Relaxed surfaces of Zn2SnO4 (Imma)

Miller indices refer to the conventional cell with roughly a = 6.0 Å, b = 6.2 Å, c = 8.7 Å. A slab's termination, or an adsorbate's site, needn't be the most stable one. Unless it was free, the lattice is the bulk crystal's, which may come from another functional.

A (101) slab (32 O, 8 Sn and 16 Zn atoms), relaxed in r2SCAN:
56
Lattice="6.125 0 0 -0.2217 10.7337 0 0 0 24.1442" pbc="T T F"
Zn 3.103 7.228 7.416
Zn 2.989 0.001 8.283
Zn -0.104 5.303 8.308
O 1.55 6.32 8.349
O 2.768 8.815 8.329
O 1.371 0.853 8.394
O 4.612 0.891 8.435
O 4.361 6.235 8.364
O 6.046 3.484 8.472
O 3.038 3.61 8.533
O 5.886 8.872 8.589
Zn 1.484 2.604 9.348
Sn 4.551 2.645 9.515
Sn 5.871 10.714 9.504
Sn 2.955 5.28 9.647
Sn 1.297 8.048 9.616
Zn 4.458 8.064 9.812
O 6.033 1.721 10.679
O 3.046 1.866 10.714
O 2.871 7.123 10.65
O 1.543 4.441 10.811
O 4.433 4.41 10.791
O -0.108 7.168 10.782
O 1.279 9.775 10.753
O 4.514 9.812 10.816
Zn 3.13 0.057 11.485
Zn -0.061 5.327 11.461
Zn 2.866 3.396 12.008
Zn -0.153 9.072 12.136
Zn 5.93 1.678 12.659
Zn 2.774 7.142 12.683
O 4.324 2.656 13.328
O 1.17 8.028 13.333
O 1.434 2.694 13.391
O 2.821 5.3 13.362
O 4.405 8.059 13.353
O 5.792 10.603 13.43
O 3.027 0.015 13.465
O 5.966 5.346 13.494
Zn 4.379 4.404 14.332
Sn 1.415 4.421 14.528
Sn 5.883 7.189 14.497
Sn 2.966 1.755 14.64
Sn 4.287 9.824 14.629
Zn 1.228 9.865 14.797
O 2.951 3.597 15.555
O 5.8 8.858 15.611
O 4.448 0.844 15.709
O 1.564 0.882 15.75
O 2.792 8.985 15.672
O -0.055 3.654 15.815
O 1.163 6.149 15.795
O 4.477 6.234 15.78
Zn 2.816 7.166 15.836
Zn 6.071 1.734 15.861
Zn 5.735 5.24 16.728

A (101) slab with CO added as an adsorbate (1 C, 33 O, 8 Sn and 16 Zn atoms), relaxed in r2SCAN with the first 29 atoms held:
58
Lattice="6.125 0 0 -0.2217 10.7337 0 0 0 24.1442" pbc="T T F"
Zn 3.103 7.228 6.166
Zn 2.989 0.001 7.033
O 1.371 0.853 7.144
Zn -0.104 5.303 7.058
O 4.361 6.235 7.114
O 1.55 6.32 7.099
O 2.768 8.815 7.079
O 4.612 0.891 7.185
O 6.046 3.484 7.222
O 3.038 3.61 7.283
O 5.886 8.872 7.339
Zn 1.484 2.604 8.098
Sn 4.551 2.645 8.265
Sn 5.871 10.714 8.254
Sn 2.955 5.28 8.397
Sn 1.297 8.048 8.366
Zn 4.458 8.064 8.562
O 6.033 1.721 9.429
O 2.871 7.123 9.4
O 3.046 1.866 9.464
O 4.433 4.41 9.541
O -0.108 7.168 9.532
O 1.279 9.775 9.503
O 1.543 4.441 9.561
O 4.514 9.812 9.566
Zn 3.13 0.057 10.235
Zn -0.061 5.327 10.211
Zn 2.866 3.396 10.758
Zn -0.153 9.072 10.886
Zn 5.909 1.675 11.408
Zn 2.771 7.131 11.428
O 1.419 2.683 12.133
O 4.309 2.659 12.094
O 2.825 5.297 12.128
O 1.17 8.028 12.083
O 4.398 8.053 12.105
O 3.016 0.005 12.221
O 5.966 5.346 12.216
O 5.781 10.599 12.184
Zn 4.377 4.401 13.143
Sn 5.883 7.172 13.232
Sn 1.392 4.416 13.256
Sn 2.943 1.747 13.39
Sn 4.282 9.818 13.382
Zn 1.222 9.85 13.563
O 2.893 3.577 14.321
O 5.79 8.837 14.364
O 2.794 8.958 14.427
O 4.434 0.844 14.461
O 1.529 0.88 14.498
O 6.006 3.704 14.522
O 1.171 6.142 14.531
O 4.512 6.171 14.498
Zn 2.857 7.127 14.518
Zn 6.048 1.775 14.563
Zn 5.804 5.274 15.575
C 5.851 5.394 17.532
O 5.876 5.474 18.651

A (101) slab (32 O, 8 Sn and 16 Zn atoms), relaxed in HSE06+D4 with the first 29 atoms held:
56
Lattice="6.125 0 0 -0.2217 10.7337 0 0 0 24.1442" pbc="T T F"
Zn 3.103 7.228 6.166
Zn 2.989 0.001 7.033
O 1.371 0.853 7.144
Zn -0.104 5.303 7.058
O 4.361 6.235 7.114
O 1.55 6.32 7.099
O 2.768 8.815 7.079
O 4.612 0.891 7.185
O 6.046 3.484 7.222
O 3.038 3.61 7.283
O 5.886 8.872 7.339
Zn 1.484 2.604 8.098
Sn 4.551 2.645 8.265
Sn 5.871 10.714 8.254
Sn 2.955 5.28 8.397
Sn 1.297 8.048 8.366
Zn 4.458 8.064 8.562
O 6.033 1.721 9.429
O 2.871 7.123 9.4
O 3.046 1.866 9.464
O 4.433 4.41 9.541
O -0.108 7.168 9.532
O 1.279 9.775 9.503
O 1.543 4.441 9.561
O 4.514 9.812 9.566
Zn 3.13 0.057 10.235
Zn -0.061 5.327 10.211
Zn 2.866 3.396 10.758
Zn -0.153 9.072 10.886
Zn 5.931 1.679 11.405
Zn 2.776 7.141 11.427
O 1.436 2.696 12.137
O 4.322 2.653 12.071
O 2.816 5.3 12.103
O 1.167 8.02 12.074
O 4.406 8.058 12.098
O 3.036 0.02 12.209
O 5.972 5.348 12.239
O 5.787 10.603 12.172
Zn 4.378 4.405 13.061
Sn 5.883 7.189 13.224
Sn 1.416 4.422 13.256
Sn 2.969 1.755 13.371
Sn 4.289 9.826 13.359
Zn 1.232 9.866 13.529
O 2.944 3.594 14.275
O 5.796 8.854 14.329
O 4.453 0.848 14.424
O 2.803 8.983 14.39
O 1.567 0.89 14.469
O -0.047 3.661 14.537
O 1.168 6.15 14.51
O 4.488 6.237 14.502
Zn 6.074 1.741 14.595
Zn 2.824 7.165 14.566
Zn 5.747 5.247 15.449

A (101) slab with CO added as an adsorbate (1 C, 33 O, 8 Sn and 16 Zn atoms), relaxed in HSE06+D4 with the first 29 atoms held:
58
Lattice="6.125 0 0 -0.2217 10.7337 0 0 0 24.1442" pbc="T T F"
Zn 3.103 7.228 6.166
Zn 2.989 0.001 7.033
O 1.371 0.853 7.144
Zn -0.104 5.303 7.058
O 4.361 6.235 7.114
O 1.55 6.32 7.099
O 2.768 8.815 7.079
O 4.612 0.891 7.185
O 6.046 3.484 7.222
O 3.038 3.61 7.283
O 5.886 8.872 7.339
Zn 1.484 2.604 8.098
Sn 4.551 2.645 8.265
Sn 5.871 10.714 8.254
Sn 2.955 5.28 8.397
Sn 1.297 8.048 8.366
Zn 4.458 8.064 8.562
O 6.033 1.721 9.429
O 2.871 7.123 9.4
O 3.046 1.866 9.464
O 4.433 4.41 9.541
O -0.108 7.168 9.532
O 1.279 9.775 9.503
O 1.543 4.441 9.561
O 4.514 9.812 9.566
Zn 3.13 0.057 10.235
Zn -0.061 5.327 10.211
Zn 2.866 3.396 10.758
Zn -0.153 9.072 10.886
Zn 5.916 1.678 11.399
Zn 2.773 7.133 11.416
O 1.425 2.687 12.126
O 4.311 2.655 12.085
O 2.82 5.297 12.114
O 1.169 8.021 12.073
O 4.401 8.055 12.097
O 3.027 0.013 12.212
O 5.973 5.349 12.21
O 5.777 10.6 12.173
Zn 4.377 4.404 13.108
Sn 1.397 4.417 13.235
Sn 5.882 7.174 13.209
Sn 2.95 1.75 13.37
Sn 4.286 9.821 13.36
Zn 1.228 9.852 13.547
O 2.896 3.578 14.291
O 5.789 8.837 14.331
O 4.439 0.846 14.428
O 2.807 8.963 14.397
O 1.539 0.889 14.467
Zn 6.053 1.773 14.542
O 6.024 3.699 14.492
O 1.174 6.146 14.495
O 4.514 6.189 14.466
Zn 2.854 7.133 14.491
Zn 5.801 5.274 15.519
C 5.862 5.411 17.543
O 5.901 5.509 18.653

A (110) slab (48 O, 12 Sn and 24 Zn atoms), relaxed in r2SCAN:
84
Lattice="8.6512 0 0 0 8.6722 0 0 0 27.2468" pbc="T T F"
O 4.713 6.814 7.615
Zn 3.358 5.703 7.87
O 4.339 2.057 8.109
O 0.094 6.342 8.085
O 6.711 4.459 8.196
Zn 6.691 6.48 8.226
O 2.486 8.662 8.156
Sn 4.478 0.077 8.252
Zn 2.312 1.992 8.299
O 0.411 2.436 8.255
O 2.258 4.347 8.288
Sn 0.046 4.371 8.332
O 6.507 8.541 8.317
Zn 5.652 3.124 9.152
Zn 1.283 7.501 9.162
Zn 0.246 2.143 10.311
O 2.604 6.35 10.297
O 4.639 8.612 10.338
Sn 6.76 8.671 10.323
O 6.826 2.036 10.4
O 2.344 2.277 10.375
Sn 2.423 4.297 10.407
O 0.349 4.354 10.386
O 6.617 6.614 10.354
O 0.198 8.658 10.421
O 4.516 4.355 10.452
Zn 4.619 6.563 10.597
Zn 3.547 1.182 11.48
Zn 7.845 5.555 11.49
O 0.255 2.018 12.448
O 6.907 8.666 12.441
Zn 6.843 2.161 12.501
Sn 4.677 4.297 12.545
O 2.576 4.355 12.485
Sn 0.345 8.654 12.512
O 4.765 2.27 12.593
O 6.759 4.313 12.639
O 4.573 6.344 12.578
Zn 2.479 6.463 12.57
O 0.432 6.618 12.605
O 2.438 8.605 12.608
Zn 1.419 3.12 13.599
Zn 5.834 7.457 13.647
O 6.822 2.282 14.642
O 4.815 4.269 14.639
O 0.495 8.649 14.608
O 2.68 2.008 14.669
Zn 4.774 2.127 14.677
Sn 6.908 4.318 14.735
Zn 0.411 6.497 14.746
O 2.489 6.606 14.654
Sn 2.577 8.633 14.702
O 4.677 0.019 14.762
O 0.347 4.329 14.806
O 6.998 6.354 14.799
Zn 8.06 1.219 15.757
Zn 3.706 5.518 15.767
Zn 2.635 2.226 16.65
O 2.737 0.019 16.795
O 7.056 4.322 16.826
O 0.428 6.372 16.847
Sn 4.831 8.633 16.84
O 6.905 0.018 16.861
O 4.65 2.014 16.95
O 0.637 2.278 16.893
Sn 0.493 4.335 16.924
O 2.614 4.276 16.909
Zn 7.008 6.479 16.936
O 4.909 6.613 16.871
Zn 5.97 3.165 18.085
Zn 1.601 7.46 18.095
Sn 7.207 0.035 18.915
O 0.746 4.205 18.93
Zn 4.942 6.328 18.948
O 4.995 0.011 18.959
Zn 0.563 2.144 19.021
Sn 2.775 4.413 18.995
O 6.842 6.772 18.992
O 0.542 0.123 19.051
O 4.768 4.325 19.09
O 2.914 6.393 19.137
O 7.159 2.006 19.162
Zn 3.896 1.367 19.377
O 2.541 2.478 19.632

A (101) slab (48 O, 12 Sn and 24 Zn atoms), relaxed in r2SCAN:
84
Lattice="6.1248 0 0 -0.2253 10.7353 0 0 0 29.0757" pbc="T T F"
Zn 3.077 7.232 7.399
Zn 2.983 0.011 8.272
Zn 6.008 5.307 8.306
O 1.535 6.338 8.342
O 2.777 8.822 8.33
O 1.375 0.875 8.418
O 4.606 0.899 8.442
O 4.355 6.265 8.358
O 6.042 3.488 8.466
O 3.037 3.627 8.522
O 5.899 8.891 8.584
Zn 1.481 2.631 9.378
Sn 4.544 2.66 9.515
Sn 5.865 10.729 9.513
Sn 2.948 5.297 9.636
Sn 1.301 8.06 9.619
Zn 4.441 8.07 9.773
O 6.012 1.728 10.698
O 3.041 1.91 10.731
O 2.858 7.124 10.674
O 4.434 4.434 10.768
O 1.53 4.453 10.781
O -0.121 7.203 10.789
O 1.266 9.784 10.754
O 4.493 9.811 10.797
Zn 3.118 0.078 11.406
Zn -0.065 5.341 11.453
Zn 2.903 3.486 12.028
Zn 5.93 8.981 12.087
Zn 5.925 1.702 12.695
Zn 2.76 7.059 12.773
O 1.454 2.673 13.38
O 4.313 2.667 13.358
O 2.833 5.18 13.365
O 5.976 5.342 13.43
O 1.151 8.041 13.369
O 4.413 8.042 13.371
O 5.792 10.566 13.386
O 2.797 10.717 13.406
Sn 2.935 1.736 14.538
Sn 1.354 4.413 14.544
Zn 4.408 4.405 14.507
Sn 5.885 7.104 14.538
Sn 4.29 9.795 14.532
Zn 1.236 9.802 14.568
O 5.794 8.865 15.646
O 1.557 0.805 15.717
O 4.415 0.799 15.696
O 2.848 3.491 15.67
O 5.977 3.642 15.69
O 1.231 6.165 15.704
O 4.493 6.166 15.706
O 2.811 9.027 15.71
Zn 2.884 7.148 16.303
Zn 6.069 1.77 16.381
Zn 5.839 5.226 16.989
Zn 2.741 10.722 17.047
Zn 5.709 8.867 17.623
Zn 2.752 3.394 17.669
O 2.829 1.562 18.345
O 1.151 4.397 18.279
O 4.379 4.424 18.322
O 5.765 7.005 18.287
O 1.21 9.774 18.308
O 4.115 9.755 18.295
O 5.983 1.744 18.378
O 2.787 7.083 18.402
Zn 1.204 6.137 19.303
Sn 2.697 8.91 19.439
Sn 4.343 6.148 19.457
Sn 1.325 0.812 19.561
Sn 5.904 3.478 19.563
Zn 4.389 0.841 19.697
O 5.871 5.316 20.492
O 1.264 2.573 20.634
O 2.607 10.58 20.554
O 5.727 10.719 20.609
O 4.495 2.597 20.658
O 2.867 5.385 20.746
O 1.29 7.943 20.717
O 4.109 7.87 20.734
Zn 2.887 3.461 20.803
Zn 5.761 8.901 20.77
Zn 2.568 6.975 21.677

A (211) slab (32 O, 8 Sn and 16 Zn atoms), relaxed in r2SCAN with the first 22 atoms held:
56
Lattice="6.1248 0 0 -2.9646 10.2621 0 0 0 24.5967" pbc="T T F"
Zn 4.77 4.283 10.447
Sn 0.225 9.414 10.447
Zn 3.288 9.414 10.447
Zn 1.636 6.243 10.728
O -1.258 8.044 11.003
O 1.72 8.189 11.096
O 0.126 2.885 11.176
O 3.389 2.889 11.174
Sn 4.777 1.506 11.737
O 0.041 0.122 12.299
O 3.304 0.127 12.297
O -1.255 5.085 12.378
O 1.724 5.229 12.47
Zn -1.17 7.03 12.746
Sn 0.24 3.859 13.027
Zn 3.303 3.859 13.027
Zn 1.82 8.99 13.027
Zn 1.65 0.688 13.308
O 4.882 2.489 13.583
O 1.735 2.634 13.676
O 0.439 7.596 13.754
O 3.301 7.592 13.756
O 3.014 0.621 7.005
O 1.689 5.898 7.227
O -1.406 5.867 7.431
Zn -1.225 9.891 7.827
Zn 1.853 7.675 7.866
Zn 0.167 4.647 7.96
Sn 3.115 4.703 7.958
Zn 3.997 1.57 8.191
O 1.661 3.419 8.444
O 4.607 3.373 8.418
O 3.522 8.521 8.416
O 0.197 8.36 8.625
Sn -1.308 7.03 9.122
O 1.685 0.376 9.797
O 0.028 5.643 9.798
O 3.294 5.739 9.763
O 4.659 0.517 9.886
Zn 1.748 2.366 10.106
Sn 1.852 6.246 14.339
O 0.379 4.839 14.88
O 3.191 4.788 14.954
O -1.237 9.92 15.018
O 1.859 9.812 15.104
Zn 4.81 1.521 15.419
Zn -1.286 5.614 15.524
Zn 0.301 8.499 15.541
Zn 1.867 3.386 15.582
Sn 3.38 8.556 15.803
O 1.871 7.252 16.118
O -1.183 7.35 16.192
O 0.32 2.258 16.268
O 3.148 1.998 16.427
Sn 1.597 0.833 16.69
O -2.344 9.648 17.512

A (121) slab (64 O, 16 Sn and 32 Zn atoms), relaxed in r2SCAN:
112
Lattice="10.4601 0 0 3.4195 11.7626 0 0 0 24.8224" pbc="T T F"
Zn 7.679 0.992 7.61
O 7.529 5.658 7.632
O 8.448 8.774 7.638
O 6.765 2.626 7.739
O 9.469 11.711 7.692
O 2.31 5.552 7.799
O 4.244 11.332 7.844
O 3.123 8.484 7.95
O 1.413 2.753 7.981
Sn 7.306 7.413 8.374
Zn 10.715 1.347 8.49
Sn 5.187 1.589 8.45
Sn 11.198 4.549 8.533
Zn 3.991 5.047 8.454
Zn 12.094 7.325 8.494
Sn 13.136 10.295 8.536
Zn 5.943 10.701 8.451
Zn 9.394 9.966 8.733
Zn 7.596 4.142 8.762
O 8.921 0.41 8.855
O 10.428 6.342 8.991
O 3.504 0.507 9.103
O 4.207 3.219 9.062
O 6.009 8.931 9.081
O 9.492 3.508 9.188
O 5.189 6.323 9.17
O 11.313 9.452 9.164
Zn 4.241 8.04 9.645
Zn 2.469 2.386 9.765
O 5.91 1.237 10.369
O 7.665 7.078 10.405
O 2.447 7.269 10.449
O 0.739 1.394 10.481
O 1.499 4.163 10.457
O 3.276 10.042 10.471
O 8.452 10.158 10.543
O 6.725 4.212 10.585
Zn 9.542 6.458 10.744
Zn 7.77 0.59 10.766
Sn 5.96 6.04 11.048
Sn 4.242 0.171 11.081
Zn 5.097 3.115 11.117
Sn 10.261 3.115 11.082
Zn 6.806 8.949 11.061
Sn 12.038 8.984 11.092
O 3.441 1.977 11.559
Zn 2.374 5.627 11.552
O 5.156 7.834 11.577
Zn 4.119 11.494 11.559
O 8.624 2.034 11.803
O 9.422 4.81 11.84
O 4.271 4.968 11.778
O 10.365 7.96 11.809
O 11.154 10.707 11.779
O 6.011 10.876 11.774
Zn 7.654 3.923 12.446
Zn 9.373 9.746 12.377
O 11.016 2.793 13.048
O 5.872 2.962 13.043
O 6.661 5.71 13.013
O 12.756 8.701 13.045
O 7.605 8.859 12.982
O 8.403 11.635 13.02
O 11.871 5.835 13.245
Zn 2.448 2.176 13.263
Zn 4.192 8.042 13.27
O 13.586 11.692 13.263
Sn 9.366 1.736 13.742
Sn 4.989 4.686 13.731
Sn 6.766 10.554 13.741
Zn 11.929 10.555 13.706
Zn 10.221 4.72 13.762
Sn 11.067 7.63 13.775
Zn 5.837 1.317 14.057
Zn 7.485 7.212 14.078
O 10.302 9.458 14.238
O 2.408 0.513 14.342
O 8.575 3.512 14.28
O 3.291 3.627 14.352
O 4.119 6.4 14.374
O 9.361 6.591 14.418
O 5.068 9.507 14.366
O 7.697 0.67 14.454
Zn 4.097 11.283 15.057
Zn 2.326 5.63 15.177
O 7.534 10.162 15.635
O 10.103 1.4 15.719
O 5.714 4.217 15.658
O 11.017 4.739 15.742
O 11.838 7.346 15.652
O 6.598 7.327 15.832
O 12.82 10.45 15.76
O 4.686 1.497 15.968
Zn 7.632 3.704 16.089
Zn 9.431 9.527 16.061
Zn 2.892 0.56 16.332
Sn 3.89 3.374 16.287
Zn 4.933 6.344 16.329
Sn 5.829 9.12 16.289
Sn 8.42 0.318 16.372
Zn 11.083 2.968 16.371
Sn 9.72 6.256 16.448
Zn 2.575 8.622 16.369
O 5.153 10.917 16.841
O 3.444 5.186 16.873
O 2.322 2.337 16.978
O 4.256 8.117 17.023
O 7.558 1.958 17.131
O 10.261 11.043 17.083
Zn 5.928 0.915 17.213
O 8.578 4.895 17.184
O 9.498 8.011 17.19

A (001) slab (24 O, 6 Sn and 12 Zn atoms), relaxed in r2SCAN with the first 14 atoms held:
42
Lattice="5.9959 0 0 0 6.2364 0 0 0 26.0727" pbc="T T F"
Zn 2.998 1.559 11.476
O 0 3.223 12.29
O 0 6.132 12.29
Zn 1.499 4.677 12.421
Zn 4.497 4.677 12.421
O 2.998 3.223 12.553
O 2.998 6.132 12.553
Zn 0 1.559 13.366
Sn 2.998 0 14.589
O 1.6 1.559 14.597
O 4.396 1.559 14.597
Sn 2.998 3.118 14.589
O 1.6 4.677 14.582
O 4.396 4.677 14.582
Zn 0 4.677 7.734
O 2.998 0.124 7.932
O 2.998 2.994 7.932
Zn 1.684 1.559 8.09
Zn 4.311 1.559 8.09
O 0 0.205 8.154
O 0 2.913 8.154
Zn 2.998 4.677 8.802
O 1.362 4.677 10.185
O 4.634 4.677 10.185
Sn 0 0.02 10.262
O 1.389 1.559 10.269
O 4.607 1.559 10.269
Sn 0 3.098 10.262
Zn 0 4.677 15.753
O 2.998 0.087 16.645
O 2.998 3.031 16.645
O 0 0.103 16.797
Zn 1.529 1.559 16.778
Zn 4.467 1.559 16.778
O 0 3.015 16.797
Zn 2.998 4.677 17.796
Sn 0 3.122 18.799
Sn 0 6.232 18.799
O 1.319 1.559 18.95
O 4.677 1.559 18.95
O 1.34 4.677 18.991
O 4.656 4.677 18.991

A (116) slab (64 O, 16 Sn and 32 Zn atoms), relaxed in r2SCAN with the first 44 atoms held:
112
Lattice="8.6512 0 0 0.5101 13.6726 0 0 0 25.7997" pbc="T T F"
Zn 3.542 4.811 10.989
O 6.838 8.158 10.973
O 2.403 1.282 11.091
Sn 4.496 1.349 11.121
Zn 4.751 8.185 11.121
O 6.589 1.415 11.15
O 2.663 8.212 11.268
Zn 5.96 11.559 11.252
O 0.586 10.345 11.704
O 4.65 3.327 11.79
Sn 6.743 3.398 11.806
O 0.185 3.469 11.822
Zn 2.673 10.235 11.806
O 4.76 10.124 11.908
O 2.682 12.257 12.344
Zn 8.037 8.91 12.36
Sn 0.34 5.448 12.491
O 6.898 5.382 12.461
O 2.433 5.514 12.521
Zn 0.595 12.284 12.491
Zn 1.294 1.986 12.623
O 7.159 12.311 12.639
O 4.571 0.772 13.075
Zn 6.658 0.661 13.177
O 0.495 7.427 13.161
Sn 2.588 7.498 13.177
O 4.681 7.569 13.193
O 0.095 0.551 13.278
O 6.668 2.684 13.714
Zn 3.882 13.009 13.73
O 2.743 9.481 13.832
Zn 4.581 2.711 13.862
Sn 4.836 9.547 13.862
O 6.929 9.614 13.892
O 2.493 2.738 14.01
Zn 5.79 6.085 13.994
O 0.416 4.871 14.446
Zn 2.503 4.76 14.547
O 4.99 11.526 14.531
Sn 7.084 11.597 14.547
O 4.59 4.65 14.649
O 0.525 11.668 14.564
Zn 7.867 3.436 15.101
O 2.512 6.783 15.085
O 4.771 4.878 7.582
O 5.165 11.876 7.595
O 8.988 11.848 7.826
Zn 7.055 12.038 7.865
Zn 1.134 13.577 7.94
O 6.418 0.265 8.237
Zn 4.504 0.035 8.331
O 2.698 7.187 8.257
Sn 4.545 6.642 8.398
O 6.605 6.981 8.382
O 2.508 0.097 8.534
O 0.397 1.724 8.634
Zn 4.17 10.628 8.567
Zn 5.397 3.575 8.703
O 4.918 8.924 8.96
O 8.962 8.98 9.026
Zn 2.288 2.136 9.119
Sn 6.949 8.816 9.113
O 4.378 1.981 9.155
Zn 7.594 0.904 9.602
O 2.275 3.964 9.689
Zn 1.544 7.465 9.733
O 7.071 10.848 9.658
Sn 0.536 10.906 9.671
O 2.645 11.032 9.727
O 6.974 4.024 9.847
Zn 0.389 4.12 9.769
Zn 6.863 6.129 10.339
O 4.774 6.203 10.389
O 0.709 12.897 10.388
O 0.274 6.051 10.503
Sn 2.78 12.994 10.46
O 4.871 13.045 10.474
O 2.26 0.071 15.235
Zn 0.441 6.794 15.224
O 7.254 13.552 15.209
Sn 0.688 13.657 15.219
O 6.979 6.886 15.3
Zn 1.694 10.211 15.351
O 0.285 1.963 15.855
O 0.417 8.818 15.932
Zn 6.936 8.858 15.947
O 4.865 9.019 15.868
Sn 2.4 2.071 16.005
O 4.532 2.088 16.102
Zn 3.694 7.486 16.548
O 6.961 10.859 16.473
O 2.693 4.003 16.578
Sn 4.7 4.106 16.563
Zn 4.872 11.056 16.574
O 6.742 4.17 16.685
O 2.828 10.938 16.847
Zn 5.614 0.527 16.935
Sn 6.912 6.151 17.173
O 0.814 12.915 17.158
Zn 2.933 13.009 17.237
O 4.878 6.006 17.338
O 0.292 6.207 17.311
O 4.844 12.836 17.323
Zn 8.482 11.332 17.536
O 1.991 1.223 17.817
Sn 0.519 8.16 17.831
Zn 0.074 1.21 17.898
O 7.123 8.027 17.956
O 2.54 8.177 18.021
O 6.927 1.183 18.107
O 0.663 10.021 18.675
Sn 2.782 10.109 18.785

A (120) slab (64 O, 16 Sn and 32 Zn atoms), relaxed in r2SCAN:
112
Lattice="8.6722 0 0 0 13.5165 0 0 0 25.4386" pbc="T T F"
O 0.186 7.075 7.206
O 4.067 6.876 7.406
Zn 2.15 6.863 7.495
O 1.827 4.877 7.585
O 6.561 11.908 7.623
O 6.584 4.92 7.846
O 1.692 11.978 7.84
Sn 8.558 5.21 7.915
Sn 8.421 11.915 7.962
Zn 4.557 5.124 8.065
Zn 7.902 8.304 8.28
O 4.289 3.209 8.417
O 4.213 9.929 8.556
Zn 6.547 3.14 8.692
Zn 2.2 3.307 8.736
O 8.619 3.304 8.741
O 0.032 9.998 8.68
Zn 2.281 10.14 8.683
O 6.354 1.27 9.107
Sn 4.34 8.006 9.095
O 2.401 1.298 9.196
O 2.227 8.051 9.161
Zn 5.47 11.281 9.16
Sn 4.389 1.355 9.282
O 6.396 7.885 9.329
Zn 2.075 12.834 9.739
O 8.59 5.831 9.927
O 8.587 12.601 9.901
O 4.269 12.832 9.863
O 4.471 6.064 9.974
Zn 6.528 5.958 10.138
Zn 7.391 0.517 10.641
O 6.563 3.935 10.648
O 1.995 10.78 10.572
Sn 8.586 3.854 10.737
Zn 1.199 7.264 10.666
O 6.612 10.598 10.712
Sn 8.654 10.632 10.707
O 1.922 3.707 10.751
O 4.319 8.493 11.219
O 4.309 1.751 11.304
Zn 2.096 1.812 11.402
Zn 6.415 8.643 11.353
O 8.615 8.672 11.415
O 8.56 1.898 11.486
O 2.221 13.37 11.81
Sn 4.262 13.268 11.926
Sn 4.286 6.551 11.963
O 6.343 6.646 12.033
Zn 3.096 9.883 11.951
Zn 5.504 3.142 12.116
O 2.256 6.443 12.094
O 6.296 13.242 12.068
O 8.626 4.409 12.748
Zn 2.144 4.461 12.704
O 4.274 4.583 12.738
O 8.61 11.158 12.7
O 4.29 11.332 12.69
Zn 6.48 11.28 12.735
O 6.592 9.298 13.345
Zn 1.168 12.599 13.323
O 1.959 2.499 13.37
O 2.007 9.095 13.405
Sn 8.598 2.473 13.513
Zn 7.432 5.858 13.488
Sn 8.622 9.189 13.476
O 6.558 2.371 13.628
O 4.224 0.326 13.953
Zn 6.432 0.413 14.037
O 4.279 7.069 14.024
O 8.645 0.473 14.134
Zn 2.079 7.097 14.086
O 8.655 7.248 14.219
O 2.276 5.143 14.727
Sn 4.318 5.109 14.732
Sn 4.25 11.887 14.702
O 6.258 12.034 14.687
Zn 3.055 1.708 14.798
Zn 5.535 8.477 14.773
O 2.226 11.806 14.791
O 6.331 4.961 14.866
Zn 2.192 9.783 15.301
O 4.251 3.14 15.538
O 0.135 9.677 15.465
O 4.254 9.91 15.511
O 8.605 2.909 15.576
Zn 6.411 2.907 15.699
O 2.06 7.856 16.109
Sn 0.053 0.869 16.156
O 6.737 0.926 16.243
O 2.018 0.954 16.332
Zn 1.134 4.459 16.279
Sn 0.004 7.735 16.343
O 6.563 7.69 16.278
O 4.282 12.437 16.698
Zn 6.536 12.434 16.702
Zn 2.211 12.601 16.747
Zn 6.617 5.6 16.755
O 4.368 5.743 16.759
O 8.549 5.812 16.883
O 8.625 12.532 17.022
Zn 3.566 7.437 17.159
Zn 0.221 10.617 17.374
Sn 4.085 3.826 17.477
Sn 4.222 10.531 17.524
O 6.028 3.763 17.598
O 2.248 10.821 17.592
O 2.225 3.833 17.815
Zn 6.487 8.877 17.944
O 6.163 10.863 17.854
O 8.403 8.865 18.033
O 4.522 8.666 18.232

A (114) slab (48 O, 12 Sn and 24 Zn atoms), relaxed in r2SCAN with the first 34 atoms held:
84
Lattice="8.6512 0 0 -3.9855 9.6711 0 0 0 26.0317" pbc="T T F"
O 2.512 8.681 11.016
O 0.325 3.783 11.14
Sn 2.418 3.851 11.166
O 4.511 3.919 11.192
Zn 0.425 8.687 11.166
O -1.662 8.693 11.316
Zn 5.62 2.337 11.775
O 0.246 1.071 12.05
Zn 2.333 0.947 12.135
O 2.573 5.721 12.096
Sn 4.666 5.783 12.135
O 4.42 0.823 12.22
O -1.892 5.844 12.174
Zn 3.712 9.229 12.495
O 2.342 2.873 12.954
Zn 0.255 2.879 13.104
O 4.82 7.647 13.078
Sn -1.738 7.715 13.104
O 0.355 7.783 13.13
O 6.819 2.885 13.254
Zn 1.464 6.2 13.713
O 4.741 4.935 13.988
O -1.583 9.585 14.034
O 6.589 0.037 14.112
Zn -1.823 4.811 14.073
Sn 0.51 9.646 14.073
O 0.265 4.687 14.158
Zn 3.542 3.421 14.433
O -1.813 6.737 14.892
O 4.65 1.839 15.016
Sn 6.743 1.907 15.042
Zn 4.751 6.742 15.042
O 0.185 1.975 15.068
O 2.663 6.748 15.192
O 2.062 1.126 7.19
Sn -1.955 5.869 7.166
O 0.157 5.952 7.292
Zn 0.263 1.072 7.388
O 6.995 1.044 7.461
O 4.65 3.008 8.249
Zn 1.027 4.523 8.239
O -1.729 7.669 8.206
Zn 6.564 2.829 8.307
O 2.304 7.786 8.33
Zn 3.368 1.606 8.45
O 0.035 2.906 8.395
Sn 0.283 7.684 8.378
O 6.662 4.804 8.988
O 0.48 9.621 9.081
Sn 2.606 9.635 9.142
Zn 4.614 4.667 9.239
O 0.05 0.029 9.303
O 2.531 4.856 9.371
Zn -2.83 8.131 9.807
O 6.733 1.824 10.183
Sn 0.164 1.903 10.212
O 2.247 2.008 10.233
O 4.628 6.561 10.225
O 0.39 6.821 10.193
Zn 2.554 6.795 10.172
Zn -0.851 5.326 10.567
Zn 1.312 0.376 15.611
O 6.87 3.755 16.008
O 4.747 8.559 16.033
O 0.601 8.786 15.968
Sn 0.327 3.876 16.083
O 2.443 3.915 16.104
Zn 2.675 8.662 16.087
Zn -0.679 7.288 16.52
O 6.592 0.934 16.852
Sn 2.559 5.837 16.945
Zn 4.474 0.876 17.012
O 0.551 5.708 16.964
O 2.519 0.693 17.055
O 4.592 5.694 17.067
Zn 5.328 3.947 17.211
Zn 2.424 2.484 17.753
O 0.518 2.835 17.82
O 2.924 7.539 17.934
Sn 4.987 7.834 17.939
Zn -0.492 1.226 18.023
O 4.33 2.575 17.996
O -1.831 7.23 18.02
O -3.854 9.471 19
